Relaxed structures: amorphous Cu55Zr31La14

A learned potential made each cell by melting and quenching, and DFT then relaxed it at 0 K.

A cell of the glass, with its volume free (Cu54La14Zr31), relaxed in r2SCAN:
99
Lattice="12.3162 0 0 0 12.3162 0 0 0 12.3162" pbc="T T T"
Cu 11.899 4.221 0.036
Zr 4.153 1.696 0.101
Cu 9.239 10.878 0.109
Cu 1.683 5.879 0.222
Cu 11.528 9.891 0.2
Cu 7.132 8.813 0.407
Cu 6.694 0.35 0.477
Cu 1.138 2.438 0.574
Zr 9.222 5.86 0.644
Zr 4.889 10.734 0.885
Zr 2.054 12.106 0.915
Zr 11.931 7.215 1
Cu 3.114 4.153 1.125
Cu 8.982 0.806 1.169
Zr 10.086 3.138 1.692
Cu 4.803 8.256 1.862
Cu 10.586 11.491 2.063
Cu 5.134 3.415 2.175
Zr 9.868 8.655 2.186
Zr 7.68 10.776 2.345
Cu 7.374 4.683 2.436
Cu 7.319 2.092 2.452
Zr 0.689 4.483 2.501
Cu 2.683 2.175 2.553
Zr 7.2 7.454 2.625
Zr 2.599 7.028 2.691
Zr 0.556 10.179 2.677
Zr 0.062 1.198 2.779
Cu 3.217 9.946 2.864
Cu 5.122 5.848 2.96
La 5.081 0.534 3.497
Zr 10.087 5.753 3.462
Cu 3.235 4.399 3.603
Cu 5.615 9.899 3.697
Cu 2.178 12.205 3.779
Zr 9.441 0.855 3.924
Cu 8.581 3.329 4.123
Cu 11.152 3.115 4.287
Zr 12.294 7.824 4.471
Cu 7.537 5.899 4.707
Cu 7.826 8.917 4.743
Zr 10.417 10.18 4.691
Cu 2.457 8.702 4.942
Cu 7.927 11.305 5.032
La 5.858 3.66 5.121
Cu 2.557 6.051 5.174
Cu 3.694 10.806 5.166
Cu 11.939 0.655 5.322
La 5.183 7.749 5.529
La 2.031 2.406 5.584
Zr 0.092 5.202 5.579
Cu 7.593 1.267 5.943
Zr 1.102 10.86 5.931
Cu 9.295 4.507 5.957
Zr 9.576 7.173 6.02
La 5.933 11.139 6.909
Zr 10.078 12.04 6.986
Cu 7.22 5.517 7.141
La 11.23 2.911 7.388
Zr 1.868 7.532 7.358
Zr 11.481 9.288 7.443
Cu 3.239 9.837 7.371
Zr 8.516 9.588 7.507
Cu 11.718 6.548 7.76
La 4.274 1.379 7.877
La 3.909 5.063 7.901
Cu 9.521 5.399 8.182
Cu 0.992 4.777 8.39
La 7.851 2.813 8.52
Cu 1.791 2.418 8.673
Zr 0.415 12.302 8.724
Cu 7.987 12.264 8.747
Cu 9.849 7.721 8.919
La 6.651 7.702 9.044
Cu 1.389 9.691 8.995
Cu 3.669 8.157 9.323
Cu 10.286 1.181 9.449
Cu 6.303 4.885 9.562
Zr 10.272 10.762 9.85
Cu 1.689 6.633 9.993
La 3.714 11.291 10.072
Cu 12.149 2.784 10.226
Cu 4.711 3.105 10.2
Cu 6.109 0.91 10.342
Zr 11.351 5.736 10.318
Cu 11.998 8.454 10.259
Cu 8.554 5.629 10.352
Zr 2.121 3.965 10.837
Zr 7.201 10.786 10.757
Cu 1.715 1.171 10.852
Cu 9.913 3.346 10.999
Cu 0.64 11.043 10.976
Cu 8.624 0.761 11.104
Cu 5.187 8.916 11.274
Zr 9.396 8.269 11.442
Zr 11.375 0.727 11.993
La 2.238 8.755 12.004
La 7.149 3.234 12.078
La 5.06 6.089 12.142

A cell of the glass, with its volume free (Cu56La14Zr31), relaxed in r2SCAN:
101
Lattice="12.3545 0 0 0 12.3545 0 0 0 12.3545" pbc="T T T"
La 4.924 0.329 0.033
Cu 1.297 5.253 0.032
La 4.942 7.632 0.134
Cu 11.568 0.009 0.477
La 7.378 4.307 0.487
Zr 1.683 11.584 0.539
Zr 0.413 2.505 0.572
Zr 10.98 5.232 0.636
Cu 7.579 1.267 0.699
La 4.084 4.026 0.744
Cu 6.819 10.547 0.837
La 8.413 7.783 0.887
Cu 2.648 1.641 1.505
Zr 11.688 9.734 1.825
Zr 4.027 10.3 1.809
Cu 12.199 7.195 1.86
Cu 1.979 8.667 2.056
La 9.565 0.062 2.332
Cu 10.684 3.115 2.278
Cu 5.904 1.968 2.527
Zr 2.214 5.93 2.451
Cu 8.365 2.679 2.661
Cu 5.322 6.419 2.707
Cu 6.313 8.976 2.658
Cu 0.408 0.179 2.782
Cu 9.187 5.233 2.886
Cu 8.793 9.712 3.125
Zr 6.473 11.768 3.301
Cu 3.766 3.016 3.389
Cu 11.807 5.272 3.354
Zr 0.938 2.904 3.548
Cu 1.709 10.481 3.596
Zr 3.119 0.374 3.681
Cu 7.517 6.991 3.742
Zr 3.967 8.336 4.045
Zr 10.197 7.539 4.063
Cu 11.13 1.406 4.198
La 6.435 4.201 4.367
Zr 0.886 7.75 4.381
Cu 3.73 5.425 4.543
Cu 7.747 1.427 4.705
Zr 11.52 10.498 4.699
Cu 5.239 1.417 4.933
Zr 9.954 3.691 4.917
Cu 4.628 10.813 4.948
Cu 1.323 5.109 5.117
Cu 8.637 11.353 5.076
Zr 7.071 9.189 5.222
Cu 5.608 6.881 5.589
Zr 0.788 0.655 5.785
Zr 3.015 3.054 5.975
Cu 11.528 5.642 5.963
Zr 2.112 10.048 6.229
Cu 0.009 3.227 6.251
Cu 3.56 0.229 6.413
Zr 9.711 0.95 6.439
Cu 9.527 9.415 6.421
Cu 7.909 2.928 6.764
Cu 4.918 4.963 6.846
Zr 2.986 6.944 6.753
Cu 4.821 9.162 6.817
Zr 6.348 12.088 6.75
La 8.434 6.347 6.876
Zr 11.965 8.197 6.864
Cu 5.566 2.472 7.144
Cu 1.254 4.875 7.659
Zr 11.374 11.127 7.687
Cu 7.442 9.003 7.855
Cu 11.881 1.555 8.007
Cu 8.57 11.173 8.133
Zr 10.148 3.538 8.206
Cu 5.578 7.279 8.155
Cu 3.76 10.916 8.245
Cu 1.648 12.285 8.161
Cu 1.662 2.437 8.376
Cu 11.451 5.867 8.392
Cu 3.679 3.72 8.502
Zr 4.07 1.16 8.859
Cu 1.163 7.236 8.864
Cu 3.429 8.512 9.002
Cu 9.941 0.703 9.189
La 6.595 4.686 9.162
La 10.138 8.459 9.443
Zr 1.214 9.866 9.375
La 7.31 1.377 9.778
La 5.848 9.955 9.933
Cu 7.34 7.349 10.106
Zr 0.15 3.834 10.189
La 3.21 5.795 10.17
Zr 0.046 0.595 10.393
Cu 2.687 11.907 10.383
Zr 9.591 5.365 10.466
Cu 4.847 2.976 10.668
Cu 12.163 6.439 10.663
Cu 2.435 2.096 11.005
Cu 3.292 9.818 11.357
La 9.153 11.125 11.363
Cu 11.956 10.277 11.464
Zr 10.033 2.474 11.569
Zr 1.372 8.09 12.028
Cu 10.998 8.045 12.152

A cell of the glass, with its volume free (Cu54La14Zr31), relaxed in r2SCAN:
99
Lattice="12.2988 0 0 0 12.2988 0 0 0 12.2988" pbc="T T T"
Cu 8.116 2.405 0.056
Cu 4.288 6.378 0.169
Cu 6.648 7.358 0.316
Cu 11.32 10.845 0.307
Cu 8.94 4.797 0.426
Zr 10.977 3.122 0.577
Cu 0.74 4.878 0.8
Cu 6.923 10.788 1.127
Zr 9.471 0.375 1.386
Zr 0.608 0.826 1.441
Zr 4.594 8.695 1.433
Zr 1.543 10.238 1.534
Cu 3.668 1.968 1.602
Zr 6.342 0.962 1.702
Zr 3.31 4.732 1.943
Zr 1.66 7.322 1.861
Zr 8.827 6.934 1.975
Zr 11.284 8.479 2.12
Cu 9.159 10.088 2.328
Cu 1.066 3.144 2.541
Cu 6.995 8.781 2.47
Zr 8.493 3.39 2.628
Cu 5.498 3.265 2.68
Cu 11.348 11.159 2.726
Zr 6.232 5.858 2.845
Cu 3.183 12.163 2.753
Zr 11.356 5.258 2.937
Cu 5.179 10.817 3.012
Cu 11.076 2.197 3.132
Cu 3.665 7.093 3.519
Cu 0.503 9.581 4.038
Cu 9.941 0.273 4.109
Cu 5.366 0.787 4.131
Cu 7.727 1.308 4.14
Cu 1.739 5.059 4.067
Zr 3.245 2.466 4.175
Zr 3.113 9.649 4.207
Zr 7.491 10.98 4.157
Cu 8.824 5.422 4.266
Zr 0.794 0.127 4.355
Cu 8.496 8.337 4.366
Cu 10.623 7.342 4.662
Zr 5.922 8.057 4.949
Zr 6.59 3.622 5.098
Zr 4.242 5.41 5.249
Zr 10.421 10.089 5.201
Zr 0.266 3.025 5.271
Cu 3.522 12.096 5.254
Zr 9.494 2.595 5.691
Cu 11.042 5.177 5.699
La 1.122 7.378 5.797
Cu 5.217 10.462 5.784
Cu 11.279 0.512 6.258
Cu 8.89 12.159 6.329
Cu 2.355 4.124 6.44
Cu 3.923 8.21 6.734
Zr 2.666 1.508 6.93
La 6.228 0.796 7.045
La 8.608 6.179 7.007
La 1.223 10.588 7.071
Cu 5.728 6.463 7.235
Cu 10.883 8.22 7.2
La 7.58 9.391 7.623
Cu 7.778 3.261 7.798
Cu 10.419 3.858 7.801
Zr 4.97 3.851 7.878
Zr 0.409 5.197 7.898
Cu 3.181 5.983 7.882
Cu 9.529 1.475 8.267
Zr 12.277 1.918 8.321
La 4.183 10.593 8.619
Cu 2.196 8.177 8.699
La 10.287 10.976 8.658
Cu 2.365 3.576 8.878
Cu 2.15 0.616 9.347
Cu 6.894 5.189 9.297
Cu 10.572 5.755 9.409
Cu 12.055 7.821 9.356
Cu 9.631 7.91 9.351
Cu 4.306 1.726 9.478
La 5.17 7.417 9.858
Cu 6.493 2.906 9.99
Zr 9.222 3.49 10.162
Cu 11.97 3.863 10.248
La 0.859 10.602 10.314
La 7.348 0.199 10.522
Cu 4.364 4.386 10.455
La 1.866 6.2 10.764
Cu 8.345 6.36 10.884
Zr 11.242 0.94 11.013
Cu 5.834 9.762 11.37
La 2.088 2.657 11.527
Cu 2.942 8.859 11.611
La 8.855 9.34 11.733
Cu 5.158 2.223 11.864
Zr 10.958 6.357 12.022
Cu 0.191 8.525 11.969
La 3.894 11.798 12.052
Zr 6.365 4.621 12.24

A cell of the glass, with its volume free (Cu56La14Zr31), relaxed in r2SCAN:
101
Lattice="12.4062 0 0 0 12.4062 0 0 0 12.4062" pbc="T T T"
Zr 9.574 5.951 0.059
Zr 7.612 3.673 0.311
Cu 2.278 11.929 0.443
Cu 3.929 10.008 0.481
Cu 2.106 7.445 0.588
Zr 4.645 5.147 0.722
Cu 12.342 11.141 0.751
Zr 11.798 8.259 1.027
Cu 0.501 1.217 1.059
Cu 6.621 7.101 1.087
La 6.81 10.122 1.191
Zr 3.281 2.062 1.267
Cu 10.022 10.283 1.413
Zr 6.555 1.026 1.542
Cu 8.934 8.035 1.529
Cu 1.837 9.667 1.597
La 10.8 3.152 1.799
Cu 4.323 12.073 2.102
La 1.37 5.156 2.2
Zr 4.11 7.776 2.216
Cu 5.994 3.411 2.55
Cu 10.741 6.148 2.611
Zr 8.09 5.671 2.746
Cu 8.731 12.15 2.743
Cu 11.164 12.239 2.825
Cu 12.113 9.994 3.027
Zr 1.615 12.007 3.023
Cu 3.755 3.946 3.172
Cu 4.039 10.073 3.229
Cu 1.374 2.301 3.252
Cu 5.498 5.833 3.305
Cu 6.524 8.198 3.532
Zr 1.73 8.424 3.993
Zr 4.224 1.405 4.248
La 8.328 2.411 4.179
La 9.464 9.09 4.199
Cu 11.83 7.386 4.334
Cu 3.352 6.068 4.514
La 6.469 11.315 4.717
Zr 11.812 1.381 4.968
Zr 11.797 4.592 5.096
Cu 9.394 5.595 5.065
Cu 7.09 6.434 5.09
Cu 9.832 11.974 5.054
Zr 2.137 3.533 5.385
Zr 5.266 4.214 5.472
Zr 2.989 10.744 5.516
Cu 1.265 6.313 5.624
Cu 1.867 0.787 5.719
Zr 12.292 10.656 5.719
Zr 4.648 8.041 5.758
Cu 7.374 8.693 6.187
Cu 6.226 1.674 6.369
Cu 8.361 0.518 6.67
Cu 4.487 12.311 6.861
Cu 9.422 10.213 7.005
Zr 1.649 8.604 7.079
La 10.678 7.189 7.212
La 9.397 3.436 7.408
Zr 3.65 2.279 7.463
Zr 3.209 5.58 7.518
Cu 0.56 5.025 7.583
Zr 0.356 2.404 7.719
Zr 10.732 0.085 7.848
La 7.153 6.296 7.861
Cu 6.068 3.627 7.959
Cu 3.83 9.984 8.053
La 6.737 10.813 8.129
Zr 1.5 11.791 8.102
Cu 5.512 8.299 8.75
Zr 11.558 9.637 8.722
Cu 0.711 7.111 8.997
Cu 3.303 7.626 9.061
Cu 3.891 12.154 9.231
Cu 2.074 3.724 9.292
La 7.098 1.399 9.489
Cu 9.309 5.861 9.813
Cu 9.361 11.252 9.763
Zr 11.681 4.769 9.94
Cu 11.427 1.965 10.027
Cu 4.029 2.05 10.021
Cu 7.652 4.154 9.952
Zr 4.928 4.675 10.123
Cu 11.913 11.89 10.235
Cu 5.094 10.137 10.46
La 8.377 8.682 10.554
Cu 11.278 7.471 10.68
Zr 1.536 1.187 10.79
La 1.791 9.713 10.809
Zr 2.128 5.918 10.897
Cu 9.692 3.323 11.047
Cu 7.228 11.55 11.154
Cu 6.989 6.069 11.34
Zr 4.732 7.684 11.383
Cu 10.978 9.934 11.436
Cu 2.892 3.497 11.588
Zr 4.641 0.009 11.7
Cu 0.415 3.371 11.937
Cu 5.312 2.669 12.006
La 9.845 0.404 12.264
Cu 12.251 5.86 12.385

A cell of the glass, with its volume free (Cu54La14Zr31), relaxed in r2SCAN:
99
Lattice="12.3282 0 0 0 12.3282 0 0 0 12.3282" pbc="T T T"
Zr 0.297 7.226 0.191
Zr 11.025 4.552 0.384
Cu 9.993 7.011 0.474
Zr 0.403 10.19 0.642
Cu 11.276 1.953 0.709
Cu 2.43 5.763 0.809
Zr 5.713 12.306 0.903
Cu 4.426 7.687 1.042
Zr 8.475 0.863 1.064
Cu 6.305 9.215 1.194
Zr 9.489 9.89 1.348
Cu 8.578 3.609 1.552
Zr 1.077 0.755 1.743
Cu 3.687 1.303 1.789
La 7.32 6.476 1.938
Zr 3.55 10.048 2.014
Cu 3.254 3.655 2.055
Cu 11.017 12.03 2.147
Zr 5.876 3.1 2.281
Cu 1.835 7.786 2.334
Cu 7.291 10.865 2.543
Zr 11.023 7.602 2.888
La 0.497 4.603 2.971
Cu 9.773 5.009 3.123
Zr 4.017 6.101 3.084
Zr 10.171 2.226 3.289
Cu 7.238 1.082 3.444
Cu 5.206 11.739 3.467
Cu 2.82 12.178 3.519
Cu 8.439 8.843 3.628
Cu 9.178 11.947 3.709
Cu 2.037 2.17 3.852
Cu 10.566 10.08 3.929
Cu 7.816 3.489 4.141
Cu 12.246 0.77 4.228
La 1.023 9.978 4.236
Cu 3.378 8.366 4.301
Zr 5.876 9.09 4.404
Cu 3.03 4.25 4.604
Cu 5.595 4.539 4.67
Cu 7.112 11.457 4.928
Cu 11.224 5.899 4.992
La 4.712 1.66 5.169
Zr 1.601 6.64 5.323
Cu 3.79 10.742 5.279
La 8.03 6.38 5.409
Cu 9.921 3.958 5.468
Cu 11.191 8.266 5.649
Cu 1.929 0.476 5.729
Cu 4.706 6.612 5.773
Zr 8.746 9.667 6.195
La 8.972 1.153 6.251
La 0.221 3.026 6.374
La 11.626 11.262 6.676
Cu 6.22 8.229 7.038
Zr 3.545 8.659 7.115
Cu 2.159 10.92 7.234
Cu 0.812 8.7 7.345
La 7.255 3.737 7.389
La 3.503 4.152 7.417
Zr 11.755 6.324 7.573
La 5.931 11.307 7.65
Cu 10.126 4.152 8.043
Cu 9.166 6.437 8.113
Cu 2.156 6.587 8.124
Cu 10.539 8.724 8.127
Cu 5.255 1.746 8.6
La 2.369 1.174 8.839
Zr 5.178 6.445 8.889
Zr 9.095 11.271 8.914
Cu 11.479 0.554 9.035
Cu 9.391 1.939 9.02
Zr 7.837 8.457 9.111
Cu 3.341 10.643 9.35
Cu 5.232 9.097 9.442
Cu 0.203 7.907 9.606
Zr 0.556 10.643 9.729
Cu 5.692 3.833 9.893
Zr 11.559 2.932 10.066
Cu 3.358 4.55 10.269
Zr 0.888 5.323 10.268
Cu 10.753 6.308 10.288
Zr 7.277 1.261 10.39
Cu 5.072 12.075 10.396
La 8.203 5.187 10.659
La 2.816 8.099 10.914
Zr 10.411 9.043 10.863
Cu 0.602 0.812 11.314
Cu 5.915 7.587 11.338
Zr 7.505 10.688 11.357
Zr 4.338 2.182 11.531
Cu 9.343 2.614 11.575
Zr 10.537 12.058 11.566
Cu 4.847 9.968 11.733
Zr 2.784 11.752 11.819
Cu 8.122 8.146 11.963
Cu 6.851 3.102 12.226
Zr 1.569 3.278 12.318
Zr 4.891 5.141 12.31

A cell of the glass, with its volume free (Cu56La14Zr31), relaxed in r2SCAN:
101
Lattice="12.3424 0 0 0 12.3424 0 0 0 12.3424" pbc="T T T"
La 0.729 3.349 0.037
Cu 6.497 5.811 0.207
Cu 9.764 11.473 0.166
La 3.773 1.718 0.334
La 4.629 10.55 0.353
Cu 6.431 8.261 0.529
Cu 4.47 4.564 0.61
La 11.319 6.665 0.569
Cu 1.568 9.157 0.754
Cu 8.902 8.733 0.873
Cu 11.296 9.547 1.024
Zr 6.858 3.257 1.54
Cu 10.232 3.643 1.49
La 1.991 5.971 1.455
Cu 12.006 1.447 1.789
La 7.562 11.108 1.788
Cu 5.859 0.851 1.898
Zr 9.45 1.246 2.217
Cu 11.21 11.452 2.496
La 8.628 6.234 2.603
Zr 5.266 6.481 2.607
Cu 3.356 8.715 2.574
La 2.072 11.646 2.603
Cu 6.892 8.667 2.864
Cu 1.678 2.25 3.143
Zr 3.884 3.788 3.243
Zr 0.391 8.485 3.268
Zr 9.74 9.391 3.484
Cu 4.962 11.105 3.465
Cu 4.185 1.158 3.591
Cu 8.755 3.33 3.596
La 11.855 4.218 3.838
Cu 6.452 4.225 4.026
Zr 2.69 6.643 4.322
Cu 9.444 11.87 4.349
Zr 11.809 0.885 4.518
Cu 7.413 10.302 4.737
Cu 0.368 10.787 4.703
Cu 2.653 9.701 4.846
La 6.769 1.067 4.938
Zr 5.118 8.802 4.895
Cu 7.36 7.332 4.961
Cu 9.657 1.831 5.418
Cu 2.264 4.062 5.421
Zr 2.52 1.302 5.636
Zr 10.553 7.303 5.628
Cu 4.762 2.95 5.724
Zr 4.921 5.69 5.786
Cu 0.522 6.046 5.795
Cu 10.726 10.088 5.816
Cu 4.343 11.48 5.886
La 8.289 4.627 6.201
Zr 0.798 8.804 6.548
Cu 8.543 8.872 6.463
Cu 1.94 11.294 6.648
Cu 3.343 7.654 6.732
Zr 8.732 11.6 6.946
Zr 0.209 2.862 6.962
Cu 10.981 4.963 7.001
Cu 6.339 10.14 6.967
Cu 4.916 1.029 7.441
Zr 11.803 12.097 7.492
Cu 3.271 3.064 7.676
Zr 2.081 5.411 7.777
Zr 6.584 7.415 7.756
Zr 9.748 2.144 8.039
Cu 9.332 6.939 8.028
Zr 3.778 9.811 8.022
Cu 12.017 6.897 8.228
Zr 5.891 3.841 8.277
Cu 7.24 1.255 8.366
Zr 10.585 9.307 8.436
Cu 4.232 6.643 8.762
Cu 1.028 10.261 8.8
Cu 2.053 7.849 8.912
Cu 7.938 9.529 8.861
La 2.538 0.635 9.227
Cu 8.218 5.229 9.233
Cu 1.307 3.397 9.446
Zr 6.014 11.46 9.352
Cu 11.874 1.69 9.574
Zr 11.123 4.512 9.574
Cu 5.182 1.829 9.83
Zr 9.365 11.876 9.816
Cu 8.158 2.921 9.919
Cu 5.711 8.805 10.064
Cu 6.007 5.921 10.154
Cu 10.502 6.983 10.201
Zr 3.618 4.307 10.359
Cu 1.068 5.898 10.366
Cu 2.733 10.056 10.553
Zr 0.332 8.597 10.735
Zr 8.02 7.574 10.838
Cu 10.056 9.408 11.143
Cu 6.163 3.662 11.231
Cu 7.557 10.247 11.293
Zr 7.155 1.03 11.56
Zr 10.138 1.889 11.57
La 3.665 7.447 11.564
La 0.214 11.769 11.734
Zr 8.852 4.639 11.86
